Relaxed surfaces of FeCo2B (Pnma)

Miller indices refer to the conventional cell with roughly a = 5.2 Å, b = 6.5 Å, c = 4.3 Å. A slab's termination, or an adsorbate's site, needn't be the most stable one. Unless it was free, the lattice is the bulk crystal's, which may come from another functional.

A (110) slab (12 B, 24 Co and 12 Fe atoms, net moment 68.3 μB), relaxed in r2SCAN:
48
Lattice="4.4398 0 0 0 8.3769 0 0 0 25.3842" pbc="T T F"
B 1.809 1.558 7.193
Co 0.655 8.307 7.222
Fe 3.825 2.071 7.632
Co 1.592 3.518 7.591
Fe 1.767 6.081 7.569
Co 3.833 4.618 7.702
B 4.006 6.584 7.818
Co 2.855 8.272 8.073
B 0.362 3.282 9.146
Co 1.499 1.593 9.182
Fe 0.503 7.759 9.507
Co 0.713 5.258 9.556
Fe 2.789 3.741 9.678
Co 2.944 6.261 9.686
Co 3.734 1.543 10.138
B 2.549 8.221 10.059
Co 0.683 3.26 11.157
B 1.889 4.944 11.209
Fe 1.675 1.06 11.605
Co 1.536 6.908 11.573
Co 3.756 7.916 11.739
Fe 3.903 5.389 11.758
B 4.077 1.497 12.131
Co 2.904 3.198 12.172
Co 1.535 4.913 13.212
B 0.363 6.614 13.253
Co 0.684 0.195 13.645
Fe 0.537 2.723 13.627
Co 2.904 1.203 13.811
Fe 2.765 7.051 13.779
B 2.551 3.167 14.175
Co 3.757 4.852 14.227
Co 0.706 6.568 15.246
B 1.891 8.267 15.325
Co 1.496 1.851 15.698
Fe 1.65 4.37 15.706
Co 3.727 2.853 15.828
Fe 3.937 0.352 15.877
B 4.078 4.829 16.239
Co 2.941 6.518 16.203
Co 1.585 8.216 17.311
B 0.434 1.527 17.567
Co 0.607 3.494 17.682
Fe 2.672 2.031 17.815
Co 2.848 4.594 17.793
Fe 0.615 6.04 17.752
B 2.63 6.553 18.191
Co 3.785 8.181 18.162

A (001) slab (12 B, 24 Co and 12 Fe atoms, net moment 67 μB), relaxed in r2SCAN:
48
Lattice="5.2558 0 0 0 6.5229 0 0 0 26.7516" pbc="T T F"
B 2.096 1.631 7.325
Fe 5.014 4.892 7.344
Co 3.532 0.338 7.488
Co 3.532 2.923 7.488
Co 0.937 0.325 8.178
Co 0.937 2.936 8.178
Fe 2.591 4.892 8.416
B 4.701 1.631 8.522
B 0.636 4.892 9.256
Fe 2.774 1.631 9.517
Co 4.356 3.61 9.641
Co 4.356 6.174 9.641
Co 1.689 3.595 10.452
Co 1.689 6.189 10.452
Fe 0.103 1.631 10.599
B 3.215 4.892 10.812
B 2.038 1.631 11.513
Fe 5.164 4.892 11.704
Co 3.564 0.34 11.852
Co 3.564 2.921 11.852
Co 0.933 0.34 12.677
Co 0.933 2.921 12.677
Fe 2.525 4.892 12.833
B 4.669 1.631 13.018
B 0.587 4.892 13.734
Fe 2.731 1.631 13.919
Co 4.323 3.601 14.074
Co 4.323 6.183 14.074
Co 1.692 3.602 14.899
Co 1.692 6.183 14.899
Fe 0.091 1.631 15.047
B 3.218 4.892 15.239
B 2.041 1.631 15.94
Fe 5.153 4.892 16.152
Co 3.566 0.334 16.3
Co 3.566 2.928 16.3
Co 0.9 0.349 17.111
Co 0.9 2.913 17.111
Fe 2.482 4.892 17.234
B 4.62 1.631 17.495
B 0.555 4.892 18.23
Fe 2.665 1.631 18.336
Co 4.319 3.586 18.574
Co 4.319 6.198 18.574
Co 1.723 3.6 19.264
Co 1.723 6.185 19.264
Fe 0.242 1.631 19.408
B 3.16 4.892 19.427

A (011) slab (12 B, 24 Co and 12 Fe atoms, net moment 68.5 μB), relaxed in r2SCAN:
48
Lattice="5.2558 0 0 0 7.8905 0 0 0 24.2162" pbc="T T F"
Fe 2.552 3.071 7.26
Fe 0.076 7.017 7.26
Co 4.374 1.39 7.433
Co 3.509 5.335 7.433
B 0.578 2.687 7.816
B 2.05 6.633 7.816
Co 1.68 0.896 7.969
Co 0.948 4.841 7.969
Co 4.338 3.504 8.823
Co 3.546 7.45 8.823
B 3.21 1.735 9.034
B 4.674 5.681 9.034
Co 1.706 3.028 9.534
Co 0.922 6.973 9.534
Fe 5.172 1.259 9.786
Fe 2.711 5.204 9.786
Fe 2.526 0.62 10.74
Fe 0.102 4.565 10.74
Co 3.575 2.791 11.042
Co 4.309 6.736 11.042
B 0.582 0.103 11.472
B 2.045 4.048 11.472
Co 0.936 2.32 11.736
Co 1.692 6.265 11.736
Co 4.32 0.97 12.48
Co 3.564 4.915 12.48
B 4.673 3.187 12.744
B 3.21 7.132 12.744
Co 1.681 0.499 13.174
Co 0.947 4.444 13.174
Fe 2.73 2.67 13.476
Fe 5.153 6.616 13.476
Fe 0.084 2.031 14.43
Fe 2.544 5.976 14.43
Co 3.55 0.262 14.682
Co 4.333 4.208 14.682
B 2.046 1.555 15.183
B 0.582 5.5 15.183
Co 1.71 3.731 15.393
Co 0.918 7.676 15.393
Co 3.576 2.394 16.247
Co 4.308 6.339 16.247
B 4.678 0.603 16.4
B 3.206 4.548 16.4
Co 0.881 1.9 16.783
Co 1.747 5.845 16.783
Fe 2.704 0.219 16.956
Fe 5.18 4.164 16.956

A (010) slab (8 B, 16 Co and 8 Fe atoms, net moment 45.5 μB), relaxed in r2SCAN with the first 10 atoms held:
32
Lattice="4.4398 0 0 0 5.2558 0 0 0 25.896" pbc="T T F"
Co 1.527 0.938 11.013
Co 0.693 3.566 11.013
Fe 3.895 0.103 12.303
B 0.354 2.043 12.303
Fe 2.765 2.731 12.303
B 1.866 4.67 12.303
Co 1.527 0.938 13.593
Co 0.693 3.566 13.593
Co 3.747 1.69 14.275
Co 2.913 4.317 14.275
Co 1.514 0.955 7.161
Co 0.706 3.583 7.161
Co 3.706 1.714 7.75
Co 2.954 4.342 7.75
Fe 1.672 2.533 9.012
Fe 0.548 5.161 9.012
B 2.615 0.58 9.061
B 4.045 3.208 9.061
Co 3.751 1.686 10.344
Co 2.909 4.314 10.344
B 2.582 0.585 15.56
Fe 1.659 2.518 15.583
B 4.078 3.213 15.56
Fe 0.561 5.146 15.583
Co 3.756 1.683 16.832
Co 2.904 4.311 16.832
Co 1.548 0.95 17.625
Co 0.672 3.578 17.625
Fe 3.892 0.105 18.745
B 0.26 2.013 18.687
Fe 2.768 2.733 18.745
B 1.96 4.641 18.687

A (101) slab (16 B, 32 Co and 16 Fe atoms, net moment 90.3 μB), relaxed in r2SCAN:
64
Lattice="6.5229 0 0 0 6.8801 0 0 0 27.0081" pbc="T T F"
Fe 4.892 3.246 7.141
Co 3.626 1.201 7.373
Co 6.158 1.201 7.373
Fe 1.631 6.616 7.444
B 1.631 4.598 7.814
B 1.631 1.614 8.174
Co 3.592 5.455 8.285
Co 6.192 5.455 8.285
B 4.892 0.17 8.445
Co 0.388 3.167 8.502
Co 2.874 3.167 8.502
B 4.892 4.123 9.058
Co 0.356 0.612 9.556
Co 2.906 0.612 9.556
Fe 4.892 2.032 9.643
Fe 1.631 5.346 9.789
Fe 4.892 6.166 10.398
Fe 1.631 2.566 10.605
Co 3.603 3.999 10.674
Co 6.181 3.999 10.674
B 1.631 0.502 11.16
Co 3.605 1.446 11.736
Co 6.179 1.446 11.736
B 1.631 4.408 11.692
B 4.892 3.055 11.908
Co 0.33 6.001 11.892
Co 2.931 6.001 11.892
B 4.892 0.043 12.433
Co 0.35 3.451 12.937
Co 2.912 3.451 12.937
Fe 4.892 4.878 13.019
Fe 1.631 1.272 13.158
Fe 4.892 2.158 13.85
Fe 1.631 5.433 13.989
Co 3.611 6.859 14.071
Co 6.173 6.859 14.071
B 1.631 3.388 14.575
B 1.631 0.376 15.1
Co 3.592 4.31 15.116
Co 6.193 4.31 15.116
Co 0.344 1.985 15.272
Co 2.917 1.985 15.272
B 4.892 5.903 15.316
B 4.892 2.929 15.848
Co 0.342 6.312 16.334
Co 2.92 6.312 16.334
Fe 4.892 0.864 16.404
Fe 1.631 4.144 16.611
Fe 4.892 4.964 17.219
Fe 1.631 1.398 17.365
Co 3.617 2.819 17.452
Co 6.167 2.819 17.452
B 1.631 6.188 17.95
Co 3.649 0.263 18.507
Co 6.135 0.263 18.507
B 1.631 3.261 18.563
Co 0.331 4.855 18.723
Co 2.93 4.855 18.723
B 4.892 1.817 18.834
B 4.892 5.713 19.194
Co 0.365 2.23 19.635
Co 2.897 2.23 19.635
Fe 4.892 3.695 19.564
Fe 1.631 0.184 19.867

A (201) slab (20 B, 40 Co and 20 Fe atoms, net moment 113.3 μB), relaxed in r2SCAN:
80
Lattice="6.5229 0 0 0 10.3185 0 0 0 25.0706" pbc="T T F"
Fe 4.892 8.04 7.169
B 4.892 2.007 7.287
B 1.631 9.713 7.477
Co 3.613 0.342 7.593
Co 6.171 0.342 7.593
Fe 4.892 4.125 7.69
Co 3.609 6.198 8.035
Co 6.176 6.198 8.035
Co 0.283 2.6 8.06
Co 2.978 2.6 8.06
Co 0.384 8.499 8.423
Co 2.877 8.499 8.423
Fe 1.631 4.871 8.469
B 4.892 9.564 8.646
B 1.631 6.932 8.663
Fe 1.631 0.766 8.934
Fe 4.892 1.655 9.34
B 4.892 5.673 9.419
B 1.631 3.042 9.558
Co 3.587 4.119 9.829
Co 6.197 4.119 9.829
Fe 4.892 7.807 9.901
Co 3.596 10.008 10.226
Co 6.188 10.008 10.226
Co 0.368 6.433 10.29
Co 2.893 6.433 10.29
Fe 1.631 8.628 10.614
Co 0.344 1.988 10.76
Co 2.917 1.988 10.76
B 1.631 0.394 11.042
B 4.892 3.07 10.974
Fe 1.631 4.435 11.236
Fe 4.892 5.494 11.555
B 4.892 9.513 11.692
B 1.631 6.884 11.862
Co 3.597 7.945 12.077
Co 6.187 7.945 12.077
Fe 4.892 1.29 12.158
Co 3.609 3.516 12.529
Co 6.175 3.516 12.529
Co 0.348 10.233 12.541
Co 2.914 10.233 12.541
Fe 1.631 2.141 12.912
Co 0.336 5.805 12.994
Co 2.926 5.805 12.994
B 4.892 6.865 13.209
B 1.631 4.237 13.379
Fe 1.631 8.256 13.516
Fe 4.892 9.315 13.835
B 4.892 3.037 14.028
B 1.631 0.361 14.096
Co 3.606 1.443 14.311
Co 6.178 1.443 14.311
Fe 4.892 5.122 14.457
Co 0.335 3.741 14.845
Co 2.927 3.741 14.845
Co 3.63 7.316 14.781
Co 6.155 7.316 14.781
Fe 1.631 5.943 15.17
Co 0.325 9.63 15.242
Co 2.936 9.63 15.242
B 4.892 0.389 15.512
Fe 1.631 1.776 15.73
B 1.631 8.077 15.652
Fe 4.892 2.665 16.137
B 1.631 4.185 16.425
B 4.892 6.818 16.408
Co 3.645 5.25 16.648
Co 6.139 5.25 16.648
Fe 4.892 8.879 16.601
Co 3.545 0.831 17.01
Co 6.24 0.831 17.01
Co 0.347 7.551 17.036
Co 2.914 7.551 17.036
Fe 1.631 9.625 17.381
Co 0.352 3.089 17.478
Co 2.91 3.089 17.478
B 4.892 4.036 17.593
B 1.631 1.424 17.783
Fe 1.631 5.709 17.901

A (121) slab (20 B, 40 Co and 20 Fe atoms, net moment 112 μB), relaxed in r2SCAN:
80
Lattice="6.8801 0 0 -1.1499 9.4107 0 0 0 25.7456" pbc="T T F"
Co 5.758 1.497 7.304
B 5.498 9.152 7.34
B 1.676 8.704 7.571
Co 1.797 6.669 7.718
Co 1.449 0.646 7.901
Fe 3.755 8.227 7.885
Fe 4.351 3.463 8.01
Co -0.191 5.209 8.057
Fe -0.371 7.704 8.326
Co 3.774 0.995 8.439
Co 4.334 5.866 8.385
B 2.38 2.434 8.614
Fe 0.304 2.834 8.591
Co 2.232 4.498 8.662
Co 6.312 0.295 9.293
B 5.326 2.061 9.341
B 2.723 6.612 9.398
Co 1.744 8.409 9.559
B 5.687 6.28 9.776
Co 5.723 4.17 9.973
Fe 1.615 1.05 10.239
Fe 0.856 5.839 10.152
Co 4.286 7.653 10.232
Co 3.685 2.803 10.312
Co 1.412 3.433 10.708
Fe 3.565 5.193 10.73
Co -0.278 8.006 10.815
Fe 4.312 0.427 10.86
Co 6.302 2.076 11.1
B 6.37 0.014 11.278
Co 2.287 7.23 11.566
B 1.329 9.041 11.613
B -0.192 4.171 11.765
Co 5.755 5.952 11.831
B 2.796 3.784 12.145
Co 2.877 1.729 12.348
Fe 4.857 3.376 12.54
Co 1.414 5.195 12.581
Fe 4.442 7.973 12.64
Co 0.887 0.38 12.673
Co 5.428 0.96 13.072
Fe 0.722 2.778 13.106
Co 3.751 5.556 13.164
Fe 0.308 7.375 13.206
Co 2.288 9.022 13.397
B 2.369 6.967 13.6
Co 6.29 4.799 13.915
B 5.357 6.58 13.98
B 3.836 1.71 14.132
Co 2.878 3.521 14.179
B -0.055 1.326 14.468
Co 5.743 8.674 14.646
Fe 2.003 0.913 14.885
Co 5.443 2.745 14.93
Fe 1.6 5.558 15.016
Co 3.753 7.318 15.038
Co 1.48 7.948 15.433
Fe 4.7 0.29 15.506
Co 0.879 3.097 15.514
Fe 4.309 4.912 15.594
Co -0.558 6.581 15.773
B -0.522 4.471 15.97
Co 3.421 2.342 16.187
B 2.441 4.138 16.348
B -0.161 8.689 16.405
Co 0.003 1.045 16.453
Co 2.933 6.253 17.083
B 2.785 8.317 17.132
Fe 4.861 7.916 17.155
Co 2.54 0.345 17.307
Fe 5.536 3.047 17.419
Co 0.831 4.885 17.36
Co 5.356 5.542 17.689
Fe 0.814 7.288 17.736
Co 4.865 0.694 17.845
Fe 1.41 2.524 17.861
Co 3.368 4.082 18.027
B 3.488 2.047 18.175
B 6.547 1.598 18.406
Co -0.593 9.254 18.442

A (122) slab (24 B, 48 Co and 24 Fe atoms, net moment 135.8 μB), relaxed in r2SCAN:
96
Lattice="7.8905 0 0 -2.4982 11.134 0 0 0 23.7536" pbc="T T F"
Fe 1.277 7.519 7.138
Co -0.863 6.13 7.241
B 2.696 1.054 7.266
Fe 0.575 10.104 7.272
Co -0.435 3.645 7.417
Co 2.901 5.534 7.449
Co 4.79 0.77 7.567
Co 3.464 2.832 7.623
B 1.75 3.948 7.589
Co 0.897 0.083 7.753
B 5.608 2.63 7.81
Co 2.791 9.293 7.757
B 4.024 10.851 7.778
Co -1.066 8.424 7.948
Fe 5.146 4.669 8.038
Fe 4.546 7.447 7.974
Co 6.927 1.382 8.738
Fe 1.299 2.288 8.694
Fe 0.633 5.162 8.865
B 0.137 7.245 8.953
Co 4.953 9.633 9.016
B -0.799 10.071 9.145
Co 3.009 0.537 9.191
Co 2.309 6.997 9.232
B 4.027 5.864 9.347
Co 0.981 9.025 9.408
Co 2.818 4.249 9.478
Co 6.259 6.295 9.468
Fe 4.549 2.47 9.724
Co 6.721 3.586 9.67
B 3.207 8.754 9.666
Fe 2.711 10.834 9.723
Fe 0.606 0.175 10.509
B 0.115 2.246 10.523
Co 4.444 7.449 10.61
Fe -1.267 8.555 10.562
Co 4.925 4.767 10.806
B -0.746 5.182 10.931
Co 0.502 6.766 10.876
Co 2.318 2.005 10.96
Co 0.962 4.007 11.046
B 4.067 0.892 11.11
Co 6.266 1.304 11.168
Co 0.291 10.451 11.24
B 3.211 3.775 11.408
Co 4.243 9.744 11.404
Fe 2.679 5.855 11.459
Fe 2.083 8.645 11.513
Fe 6.599 3.577 12.24
Co 4.439 2.478 12.35
Fe 6.003 6.367 12.294
B 5.471 8.446 12.346
Co 0.501 1.771 12.514
B 7.113 0.195 12.643
Co 2.416 10.917 12.585
Co -0.17 8.214 12.708
B 1.537 7.04 12.823
Co -1.526 10.216 12.793
Co 0.29 5.456 12.877
Co 3.757 7.455 12.948
Co 4.238 4.773 13.144
Fe 2.684 0.912 13.244
Fe 2.059 3.666 13.191
B 0.677 9.976 13.231
Fe 5.971 1.387 14.031
Fe 4.133 9.751 14.029
B 5.476 3.468 14.088
Co 1.961 8.636 14.084
Co -0.189 3.196 14.345
Co 2.424 5.926 14.286
Co 5.864 7.973 14.276
B 4.655 6.357 14.406
Co 6.374 5.224 14.522
Co 0.281 0.551 14.563
B 1.59 2.151 14.609
Co 3.729 2.589 14.738
B 0.654 4.977 14.801
Fe 0.158 7.06 14.889
Co 1.756 10.839 15.015
Fe -0.508 9.934 15.059
Fe 3.536 7.553 15.716
Co 1.858 3.798 15.805
Fe 4.136 4.774 15.78
B 3.074 9.591 15.943
Co 2.393 1.005 16.001
B 4.658 1.371 15.976
Co 5.891 2.929 15.996
Co 5.219 9.39 16.13
Co 6.39 0.318 16.186
B -0.958 8.273 16.164
Co 5.781 6.688 16.304
Co 1.227 8.577 16.336
B 0.594 0.033 16.488
Fe 0.217 2.118 16.482
Co 1.655 6.091 16.513
Fe -0.486 4.703 16.616

A (111) slab (16 B, 32 Co and 16 Fe atoms, net moment 91 μB), relaxed in r2SCAN:
64
Lattice="6.8801 0 0 2.8651 7.352 0 0 0 25.9978" pbc="T T F"
Co 1.459 0.885 7.275
Co 5.769 3.684 7.481
Fe 4.325 5.811 7.5
B 6.65 1.904 7.804
Co 9.241 7.112 7.923
Fe 7.181 5.482 8.224
B 2.842 1.83 8.338
Co 1.401 3.21 8.262
B 2.384 5.121 8.428
Co 3.757 3.681 8.715
Fe 4.84 1.42 8.829
Co 5.775 7.195 9.033
B 5.35 4.958 9.137
Fe 0.707 1.062 9.565
Co 6.303 3.219 9.676
Co 3.728 5.989 9.904
Co 8.293 6.673 10.079
Co 2.88 2.096 10.364
Fe 8.501 4.285 10.384
B 3.82 0.375 10.797
Co 6.275 5.526 10.824
Fe 4.314 3.884 11.158
B 6.809 0.135 11.32
Co 5.424 1.609 11.279
Co 0.872 2.152 11.736
B 6.375 3.641 11.677
Fe 4.861 7.227 11.799
B 2.476 3.379 12.132
Co 2.881 5.598 12.166
Fe 7.586 6.838 12.542
Co 3.425 1.66 12.664
Co 7.762 4.433 12.91
Co 5.433 5.106 13.088
Co 6.904 0.527 13.334
Fe 5.609 2.7 13.456
Co 3.434 3.941 13.832
B 3.839 6.16 13.865
Fe 1.454 2.311 14.198
Co 2.578 0.035 14.262
B 6.82 5.897 14.32
Co 4.906 0.578 14.719
B 3.52 2.052 14.678
Fe 8.881 5.655 14.84
B 6.51 1.812 15.201
Co 6.92 4.013 15.174
Co 0.57 0.091 15.634
Fe 4.694 5.253 15.614
Co 4.902 2.866 15.919
Co 2.587 3.55 16.093
Co 6.892 6.32 16.322
Fe 2.743 1.125 16.433
B 7.845 4.581 16.861
Co 7.419 2.344 16.965
Fe 5.49 0.767 17.169
Co 2.558 5.857 17.283
B 3.931 4.418 17.569
B 0.608 0.357 17.66
Co 4.913 6.328 17.736
Fe 6.014 4.056 17.774
Co 3.954 2.427 18.075
B 3.68 0.283 18.194
Fe 1.99 3.727 18.498
Co 7.426 5.855 18.517
Co 1.991 1.302 18.723

A (021) slab (16 B, 32 Co and 16 Fe atoms, net moment 90.6 μB), relaxed in r2SCAN:
64
Lattice="5.2558 0 0 0 11.018 0 0 0 24.5985" pbc="T T F"
Co 3.483 10.578 7.184
Fe 0.012 1.272 7.566
Co 0.989 10.055 7.59
B 3.266 6.833 7.7
B 2.052 0.788 7.914
Co 4.381 8.471 7.903
Fe 5.098 6.04 8.099
Co 1.648 7.79 8.277
Co 4.329 3.434 8.407
Co 1.682 2.719 8.746
Fe 2.548 5.152 8.659
B 4.668 10.485 8.788
Co 3.532 1.185 9.162
B 0.613 4.398 9.193
Fe 2.742 9.708 9.358
Co 0.948 0.505 9.695
Co 3.54 7.096 9.751
B 3.197 3.165 10.025
Fe 0.11 8.854 10.012
Co 0.94 6.407 10.181
Co 4.315 4.898 10.449
Fe 5.175 2.485 10.589
B 2.04 8.117 10.579
Co 1.71 4.221 10.93
Co 4.316 10.805 11.022
Fe 2.533 1.562 11.314
B 4.677 6.919 11.443
Co 1.694 10.128 11.529
B 0.592 0.849 11.842
Co 3.569 8.613 11.813
Fe 2.749 6.167 11.987
Co 3.572 3.519 12.307
Co 0.944 7.925 12.292
Fe 0.121 5.276 12.611
Co 0.941 2.83 12.785
B 3.22 10.594 12.756
Co 4.322 1.315 13.07
B 2.049 4.524 13.155
Fe 5.161 9.881 13.284
Co 1.688 0.638 13.576
Co 4.338 7.222 13.669
B 4.668 3.326 14.019
Fe 2.547 8.958 14.01
Co 1.687 6.546 14.15
Co 3.568 5.036 14.417
Fe 2.738 2.589 14.586
B 0.569 8.279 14.573
Co 0.912 4.347 14.847
Co 3.576 10.938 14.903
Fe 0.114 1.735 15.241
B 3.241 7.046 15.405
Co 0.904 10.259 15.436
B 2.04 0.958 15.811
Fe 5.176 6.291 15.94
Co 4.31 8.724 15.853
Co 1.701 8.009 16.192
Co 4.276 3.653 16.322
Fe 2.47 5.404 16.5
Co 1.753 2.972 16.695
B 4.68 10.655 16.685
B 0.638 4.611 16.899
Co 3.617 1.388 17.008
Fe 2.64 10.171 17.033
Co 0.855 0.866 17.415

A (210) slab (20 B, 40 Co and 20 Fe atoms, net moment 114.1 μB), relaxed in r2SCAN:
80
Lattice="4.4398 0 0 0 14.0647 0 0 0 26.7695" pbc="T T F"
Co 1.57 14.026 7.274
Co 3.778 0.909 7.619
Fe 1.732 2.353 7.919
Fe 0.491 9.491 7.961
B 3.959 2.768 8.231
Co 0.642 4.579 8.187
Co 1.579 11.635 8.177
B 2.585 9.695 8.438
B 0.267 13.168 8.502
B 1.806 6.15 8.566
Co 2.859 4.323 8.981
Co 3.773 11.317 9.006
Fe 3.833 6.553 9.147
Fe 2.794 13.541 9.236
Co 1.645 7.978 9.372
Co 0.695 0.958 9.554
Co 3.812 8.962 9.94
Co 2.94 1.907 9.968
Fe 0.501 3.383 10.199
Fe 1.717 10.445 10.276
Co 1.483 5.653 10.484
Co 0.677 12.681 10.492
B 2.541 3.689 10.855
B 0.389 7.319 10.922
B 4.096 10.725 10.89
B 1.889 0.207 11.04
Co 3.727 5.3 11.385
Co 2.897 12.326 11.445
Fe 2.768 7.522 11.602
Fe 3.903 0.468 11.695
Co 1.531 1.986 11.954
Co 0.69 9.038 11.958
Co 3.749 2.911 12.382
Co 2.914 9.948 12.398
Fe 1.661 4.411 12.666
Fe 0.546 11.463 12.69
Co 0.671 6.645 12.85
Co 1.547 13.667 12.954
B 4.071 4.685 13.292
B 2.57 11.718 13.346
B 1.87 8.239 13.424
B 0.369 1.207 13.477
Co 2.893 6.29 13.815
Co 3.769 13.311 13.919
Fe 2.778 1.481 14.103
Fe 3.894 8.493 14.08
Co 0.691 2.981 14.388
Co 1.525 10.009 14.372
Co 2.909 3.906 14.816
Co 3.749 10.918 14.811
Fe 0.537 5.424 15.074
Fe 1.672 12.434 15.168
Co 1.543 7.631 15.324
Co 0.713 0.592 15.384
B 2.551 5.685 15.729
B 4.051 12.638 15.848
B 1.899 2.203 15.915
B 0.344 9.232 15.88
Co 2.957 0.239 16.285
Co 3.763 7.276 16.278
Fe 2.723 9.512 16.493
Fe 3.939 2.509 16.571
Co 1.5 3.985 16.802
Co 0.628 10.995 16.83
Co 3.745 4.934 17.215
Co 2.795 11.979 17.397
Fe 1.645 6.416 17.533
Fe 0.607 13.404 17.623
Co 1.58 1.569 17.789
Co 0.667 8.64 17.763
B 2.634 13.807 18.203
B 4.173 6.789 18.268
B 1.855 10.261 18.332
B 0.481 3.124 18.538
Co 3.798 1.313 18.582
Co 2.861 8.322 18.593
Fe 3.949 10.466 18.809
Fe 2.708 3.539 18.851
Co 0.661 4.983 19.151
Co 2.87 5.931 19.496

A (120) slab (16 B, 32 Co and 16 Fe atoms, net moment 91.1 μB), relaxed in r2SCAN:
64
Lattice="4.4398 0 0 0 12.371 0 0 0 25.0417" pbc="T T F"
Co 0.617 2.823 7.277
B 0.389 0.824 7.473
Co 2.925 9.659 7.59
Fe 1.764 7.479 7.713
Fe 2.799 1.484 7.776
B 4.046 7.964 7.934
Co 1.575 11.663 7.979
Co 3.758 6.064 8.319
Co 1.543 5.047 8.487
B 1.847 3.089 8.791
Co 3.782 11.918 8.802
Fe 0.57 9.666 8.856
Fe 3.793 3.708 9.049
Co 0.669 1.513 9.353
B 2.59 10.277 9.382
Co 2.941 8.284 9.685
Co 0.701 7.307 9.835
B 0.335 5.308 10.104
Co 2.893 1.77 10.275
Fe 1.68 11.925 10.382
Fe 2.758 5.912 10.488
B 4.085 0.14 10.73
Co 1.504 3.719 10.676
Co 3.778 10.536 11.009
Co 1.526 9.535 11.195
B 1.864 7.564 11.516
Co 3.733 3.995 11.631
Fe 0.536 1.787 11.827
Fe 3.884 8.155 11.889
Co 0.666 5.959 12.017
B 2.571 2.383 12.169
Co 2.914 0.41 12.433
Co 0.694 11.781 12.609
B 0.351 9.808 12.873
Co 2.886 6.232 13.025
Fe 1.664 4.036 13.152
Fe 2.756 10.404 13.215
Co 1.513 8.196 13.411
B 4.084 4.627 13.526
Co 3.746 2.656 13.846
Co 1.558 1.655 14.033
B 1.865 12.051 14.312
Co 3.724 8.472 14.366
Fe 0.539 6.279 14.554
Fe 3.9 0.266 14.659
Co 0.673 10.421 14.767
B 2.555 6.883 14.937
Co 2.921 4.884 15.206
Co 0.721 3.907 15.357
B 0.37 1.914 15.66
Co 2.889 10.678 15.689
Fe 1.573 8.483 15.993
Co 1.562 0.273 16.24
Fe 2.79 2.525 16.185
B 4.067 9.102 16.25
Co 3.763 7.144 16.555
Co 1.538 6.127 16.722
Co 3.795 0.528 17.063
B 1.826 4.227 17.108
Fe 3.984 4.712 17.329
Fe 0.58 10.708 17.265
Co 0.705 2.532 17.451
B 2.609 11.367 17.569
Co 2.837 9.368 17.764
